Relaxed structures from a DFT study of gaseous IrH2F2; name: difluorodihydridoiridium

They can include metastable forms and fragments. An ion may have rearranged or come apart. Learned potentials proposed many of the starting structures.

The neutral form of IrH2F2 (2 F, 2 H and 1 Ir atoms, doublet), relaxed in ωB97X-D3(BJ):
5
pbc="F F F"
Ir -0.105 0.215 0.352
H 0.937 0.146 -0.756
H -0.552 -0.938 -0.536
F -1.17 1.484 -0.568
F 0.891 -0.907 1.508

The cation of IrH2F2 (2 F, 2 H and 1 Ir atoms, charge +1, triplet), relaxed in ωB97X-D3(BJ):
5
pbc="F F F"
Ir -0.367 0.58 0.278
H 0.545 0.605 -0.956
H 0.607 -2.018 -0.071
F -0.832 2.323 0.279
F 0.046 -1.489 0.47

The anion of IrH2F2 (2 F, 2 H and 1 Ir atoms, charge -1, singlet), relaxed in ωB97X-D3(BJ):
5
pbc="F F F"
Ir 0.015 0.227 0.252
H 0.872 -0.126 -0.972
H -0.933 -0.909 -0.155
F -1.052 1.663 -0.7
F 1.098 -0.855 1.576
